Relaxed structures: F-43m GaN(110) on I4/mmm Ba2PbO4(110)

6 cells of GaN(110) on 2 of Ba2PbO4(110), with [1-10] along [1-10]; the film is strained by −1.8% and −4.1% in the plane and +1.5% along its normal. The learned potential PET-MAD placed the film on the substrate, for up to three pairs of terminations. DFT then relaxed up to 6 Å on each side of the interface, with the rest of the substrate held and the rest of the film rigid, and the same atoms of each slab alone.

The interface (24 Ba, 72 Ga, 72 N, 48 O and 12 Pb atoms), relaxed in r2SCAN+rVV10:
228
Lattice="6.0957 0 0 0 13.2447 0 0 0 50.4" pbc="T T F"
O 1.032 0.002 6.74
O 4.08 6.624 6.74
O 3.252 2.075 7.824
O 0.204 4.543 7.816
Pb 5.917 6.62 7.763
O 0.204 8.698 7.824
O 3.252 11.165 7.816
Pb 2.869 13.242 7.763
Ba 6.04 1.981 7.931
Ba 2.993 4.64 7.931
Ba 2.993 8.604 7.931
Ba 6.041 11.262 7.931
O 1.633 6.62 9.213
O 4.681 13.243 9.213
O 4.775 6.62 9.579
O 1.727 13.243 9.579
Ba 3.094 1.901 10.925
O 6.065 2.16 10.853
O 3.016 4.461 10.853
Ba 0.05 4.72 10.925
Pb 3.057 6.621 10.871
Ba 0.046 8.524 10.925
O 3.018 8.782 10.853
O 6.064 11.083 10.853
Ba 3.098 11.342 10.925
Pb 0.009 13.243 10.871
O 1.524 0 12.437
O 4.572 0 12.437
O 1.524 6.622 12.437
O 4.572 6.622 12.437
Pb 3.048 0 13.961
Ba 0 1.917 13.961
O 3.048 2.161 13.961
O 0 4.462 13.961
Ba 3.048 4.705 13.961
Pb 0 6.622 13.961
Ba 3.048 8.54 13.961
O 0 8.783 13.961
O 3.048 11.084 13.961
Ba 0 11.327 13.961
O 1.524 0 15.485
O 4.572 0 15.485
O 1.524 6.622 15.485
O 4.572 6.622 15.485
Pb 0 0 17.009
Ba 3.048 1.917 17.009
O 0 2.161 17.009
O 3.048 4.462 17.009
Ba 0 4.705 17.009
Pb 3.048 6.622 17.009
Ba 0 8.54 17.009
O 3.048 8.783 17.009
O 0 11.084 17.009
Ba 3.048 11.327 17.009
O 1.524 0 18.533
O 4.572 0 18.533
O 1.524 6.622 18.533
O 4.572 6.622 18.533
O 0.155 4.462 19.926
Ba 3.003 4.723 19.939
Ba 0.047 1.828 19.986
Ba 3.023 8.462 20.049
O 3.011 11.008 19.969
Ba 0.069 11.28 19.979
O 3.039 2.177 20.072
Pb 6.087 6.593 20.109
O 0.115 8.714 20.128
Pb 3.061 13.21 20.099
O 4.793 13.126 21.294
O 4.522 6.575 21.554
O 1.721 13.125 21.762
O 1.608 6.614 21.915
Ba 5.804 4.383 22.673
O 0.172 1.915 22.788
O 0.053 11.018 22.772
Ba 5.907 8.466 22.982
Pb 5.941 13.114 23.041
Ba 2.961 11.181 23.124
Ba 2.833 2.092 23.254
Pb 2.65 6.45 23.852
O 3.485 8.661 23.865
O 4.072 0.116 24.128
O 3.877 4.78 24.129
O 1.13 5.072 24.404
N 5.494 7.387 25.725
N 2.476 2.79 25.833
N 5.534 2.874 25.801
Ga 3.952 8.46 25.795
N 2.485 11.649 25.814
Ga 0.979 3.924 25.88
Ga 3.991 3.904 25.854
N 2.456 7.307 25.929
N 5.534 11.622 25.854
Ga 4.034 12.753 25.906
Ga 0.904 8.276 26.224
Ga 0.955 12.609 26.153
Ga 2.489 1.803 27.426
Ga 5.52 1.835 27.377
N 3.997 5.08 27.422
Ga 5.501 6.221 27.361
N 3.985 9.497 27.428
N 0.948 0.667 27.508
N 4.013 0.652 27.457
N 0.926 5.084 27.468
Ga 2.465 6.159 27.505
Ga 5.506 10.639 27.485
Ga 2.495 10.663 27.473
N 0.964 9.527 27.58
N 5.519 7.271 29.043
N 2.474 2.87 29.07
N 5.52 2.853 29.066
Ga 0.938 4.006 29.069
Ga 4.008 4.004 29.054
N 2.476 7.275 29.089
Ga 3.999 8.416 29.06
N 2.48 11.711 29.095
N 5.519 11.697 29.106
Ga 0.946 12.853 29.126
Ga 4.006 12.867 29.079
Ga 0.948 8.406 29.162
N 0.952 0.674 30.713
N 3.998 0.665 30.699
Ga 2.479 1.821 30.683
Ga 5.519 1.817 30.683
N 0.949 5.073 30.692
N 4.002 5.066 30.681
Ga 2.479 6.205 30.702
Ga 5.519 6.215 30.678
N 0.952 9.501 30.72
N 3.998 9.479 30.678
Ga 2.483 10.641 30.694
Ga 5.515 10.636 30.703
N 2.475 2.867 32.305
N 5.522 2.867 32.305
Ga 0.952 4.013 32.305
Ga 4 4.013 32.305
N 2.475 7.282 32.305
N 5.522 7.282 32.305
Ga 0.952 8.428 32.305
Ga 4 8.428 32.305
N 2.475 11.697 32.305
N 5.522 11.697 32.305
Ga 0.952 12.843 32.305
Ga 4 12.843 32.305
N 0.951 0.66 33.919
N 3.999 0.66 33.919
Ga 2.476 1.806 33.919
Ga 5.524 1.806 33.919
N 0.951 5.075 33.919
N 3.999 5.075 33.919
Ga 2.476 6.221 33.919
Ga 5.524 6.221 33.919
N 0.951 9.49 33.919
N 3.999 9.49 33.919
Ga 2.476 10.636 33.919
Ga 5.524 10.636 33.919
N 2.475 2.867 35.533
N 5.522 2.867 35.533
Ga 0.952 4.013 35.533
Ga 4 4.013 35.533
N 2.475 7.282 35.533
N 5.522 7.282 35.533
Ga 0.952 8.428 35.533
Ga 4 8.428 35.533
N 2.475 11.697 35.533
N 5.522 11.697 35.533
Ga 0.952 12.843 35.533
Ga 4 12.843 35.533
N 0.951 0.66 37.147
N 3.999 0.66 37.147
Ga 2.476 1.806 37.147
Ga 5.524 1.806 37.147
N 0.951 5.075 37.147
N 3.999 5.075 37.147
Ga 2.476 6.221 37.147
Ga 5.524 6.221 37.147
N 0.951 9.49 37.147
N 3.999 9.49 37.147
Ga 2.476 10.636 37.147
Ga 5.524 10.636 37.147
N 2.475 2.867 38.761
N 5.522 2.867 38.761
Ga 0.952 4.013 38.761
Ga 4 4.013 38.761
N 2.475 7.282 38.761
N 5.522 7.282 38.761
Ga 0.952 8.428 38.761
Ga 4 8.428 38.761
N 2.475 11.697 38.761
N 5.522 11.697 38.761
Ga 0.952 12.843 38.761
Ga 4 12.843 38.761
N 0.951 0.65 40.377
N 3.999 0.65 40.377
Ga 2.476 1.797 40.352
Ga 5.524 1.797 40.352
N 0.951 5.065 40.377
N 3.999 5.065 40.377
Ga 2.476 6.212 40.352
Ga 5.524 6.212 40.352
N 0.951 9.48 40.377
N 3.999 9.48 40.377
Ga 2.476 10.627 40.352
Ga 5.524 10.627 40.352
N 2.475 2.872 41.977
N 5.523 2.872 41.977
Ga 0.952 4.004 42.024
Ga 3.999 4.004 42.024
N 2.475 7.287 41.977
N 5.523 7.287 41.977
Ga 0.952 8.419 42.024
Ga 3.999 8.419 42.024
N 2.475 11.702 41.977
N 5.523 11.702 41.977
Ga 0.952 12.834 42.024
Ga 3.999 12.834 42.024
Ga 2.477 1.599 43.395
Ga 5.525 1.599 43.395
Ga 2.477 6.013 43.395
Ga 5.525 6.013 43.395
Ga 2.477 10.428 43.395
Ga 5.525 10.428 43.395
N 0.952 0.636 43.647
N 4 0.636 43.647
N 0.952 5.051 43.647
N 4 5.051 43.647
N 0.952 9.466 43.647
N 4 9.466 43.647

The strained slab of F-43m GaN(110) alone (72 Ga and 72 N atoms), relaxed in r2SCAN+rVV10:
144
Lattice="6.0957 0 0 0 13.2447 0 0 0 32" pbc="T T F"
N 2.484 2.831 7.074
N 5.532 2.831 7.074
N 2.484 7.246 7.074
N 5.532 7.246 7.074
N 2.484 11.661 7.074
N 5.532 11.661 7.074
Ga 0.96 3.798 7.319
Ga 4.008 3.798 7.319
Ga 0.96 8.213 7.319
Ga 4.008 8.213 7.319
Ga 0.96 12.628 7.319
Ga 4.008 12.628 7.319
N 0.96 0.657 8.744
N 4.008 0.657 8.744
Ga 2.484 1.789 8.701
Ga 5.532 1.789 8.701
N 0.96 5.072 8.744
N 4.008 5.072 8.744
Ga 2.484 6.204 8.701
Ga 5.532 6.204 8.701
N 0.96 9.486 8.744
N 4.008 9.486 8.744
Ga 2.484 10.619 8.701
Ga 5.532 10.619 8.701
N 2.484 2.85 10.35
N 5.532 2.85 10.35
N 2.484 7.265 10.35
N 5.532 7.265 10.35
N 2.484 11.68 10.35
N 5.532 11.68 10.35
Ga 0.96 3.997 10.37
Ga 4.008 3.997 10.37
Ga 0.96 8.412 10.37
Ga 4.008 8.412 10.37
Ga 0.96 12.827 10.37
Ga 4.008 12.826 10.37
N 0.96 0.649 11.969
N 4.008 0.649 11.969
Ga 2.484 1.796 11.962
Ga 5.532 1.796 11.962
N 0.96 5.064 11.969
N 4.008 5.064 11.969
Ga 2.484 6.211 11.962
Ga 5.532 6.211 11.962
N 0.96 9.479 11.969
N 4.008 9.479 11.969
Ga 2.484 10.626 11.962
Ga 5.532 10.626 11.962
N 2.483 2.855 13.576
N 5.531 2.855 13.576
Ga 0.96 4.001 13.576
Ga 4.008 4.001 13.576
N 2.483 7.27 13.576
N 5.531 7.27 13.576
Ga 0.96 8.416 13.576
Ga 4.008 8.416 13.576
N 2.483 11.685 13.576
N 5.531 11.685 13.576
Ga 0.96 12.831 13.576
Ga 4.008 12.831 13.576
N 0.959 0.648 15.19
N 4.007 0.648 15.19
Ga 2.484 1.794 15.19
Ga 5.532 1.794 15.19
N 0.959 5.063 15.19
N 4.007 5.063 15.19
Ga 2.484 6.208 15.19
Ga 5.532 6.208 15.19
N 0.959 9.477 15.19
N 4.007 9.477 15.19
Ga 2.484 10.623 15.19
Ga 5.532 10.623 15.19
N 2.483 2.855 16.804
N 5.531 2.855 16.804
Ga 0.96 4.001 16.804
Ga 4.008 4.001 16.804
N 2.483 7.27 16.804
N 5.531 7.27 16.804
Ga 0.96 8.416 16.804
Ga 4.008 8.416 16.804
N 2.483 11.685 16.804
N 5.531 11.685 16.804
Ga 0.96 12.831 16.804
Ga 4.008 12.831 16.804
N 0.959 0.648 18.418
N 4.007 0.648 18.418
Ga 2.484 1.794 18.418
Ga 5.532 1.794 18.418
N 0.959 5.063 18.418
N 4.007 5.063 18.418
Ga 2.484 6.208 18.418
Ga 5.532 6.208 18.418
N 0.959 9.477 18.418
N 4.007 9.477 18.418
Ga 2.484 10.623 18.418
Ga 5.532 10.623 18.418
N 2.483 2.855 20.032
N 5.531 2.855 20.032
Ga 0.96 4.001 20.033
Ga 4.008 4.001 20.033
N 2.483 7.27 20.032
N 5.531 7.27 20.032
Ga 0.96 8.416 20.033
Ga 4.008 8.416 20.033
N 2.483 11.685 20.032
N 5.531 11.685 20.032
Ga 0.96 12.831 20.033
Ga 4.008 12.831 20.033
N 0.96 0.638 21.649
N 4.008 0.638 21.649
Ga 2.485 1.785 21.623
Ga 5.533 1.785 21.623
N 0.96 5.053 21.649
N 4.008 5.053 21.649
Ga 2.485 6.2 21.623
Ga 5.533 6.2 21.623
N 0.96 9.468 21.649
N 4.008 9.468 21.649
Ga 2.485 10.614 21.623
Ga 5.533 10.614 21.623
N 2.483 2.86 23.248
N 5.531 2.86 23.248
N 2.483 7.275 23.248
N 5.531 7.275 23.248
N 2.483 11.69 23.248
N 5.531 11.69 23.248
Ga 0.96 3.992 23.296
Ga 4.008 3.992 23.296
Ga 0.96 8.407 23.296
Ga 4.008 8.407 23.296
Ga 0.96 12.822 23.296
Ga 4.008 12.822 23.296
Ga 2.486 1.586 24.667
Ga 5.534 1.586 24.667
Ga 2.486 6.001 24.667
Ga 5.534 6.001 24.667
Ga 2.486 10.416 24.667
Ga 5.534 10.416 24.667
N 0.961 0.624 24.918
N 4.009 0.624 24.918
N 0.961 5.039 24.918
N 4.009 5.039 24.918
N 0.961 9.454 24.918
N 4.009 9.454 24.918
